Relaxed surfaces of Mo12C (P4/nmm)

Miller indices refer to the conventional cell with roughly a = 3.1 Å, c = 39.2 Å. A slab's termination, or an adsorbate's site, needn't be the most stable one. Unless it was free, the lattice is the bulk crystal's, which may come from another functional.

A (001) slab (2 C and 24 Mo atoms), relaxed in r2SCAN:
26
Lattice="3.136 0 0 0 3.136 0 0 0 51.8397" pbc="T T F"
C 0.784 0.784 7.277
Mo 2.352 2.352 7.583
Mo 0.784 0.784 9.365
Mo 2.352 2.352 10.909
Mo 0.784 0.784 12.483
Mo 2.352 2.352 14.066
Mo 0.784 0.784 15.648
Mo 2.352 2.352 17.23
Mo 0.784 0.784 18.81
Mo 2.352 2.352 20.388
Mo 0.784 0.784 21.967
Mo 2.352 2.352 23.551
Mo 0.784 0.784 25.129
Mo 2.352 2.352 26.711
Mo 0.784 0.784 28.289
Mo 2.352 2.352 29.872
Mo 0.784 0.784 31.451
Mo 2.352 2.352 33.03
Mo 0.784 0.784 34.61
Mo 2.352 2.352 36.192
Mo 0.784 0.784 37.774
Mo 2.352 2.352 39.357
Mo 0.784 0.784 40.931
Mo 2.352 2.352 42.474
Mo 0.784 0.784 44.257
C 2.352 2.352 44.562
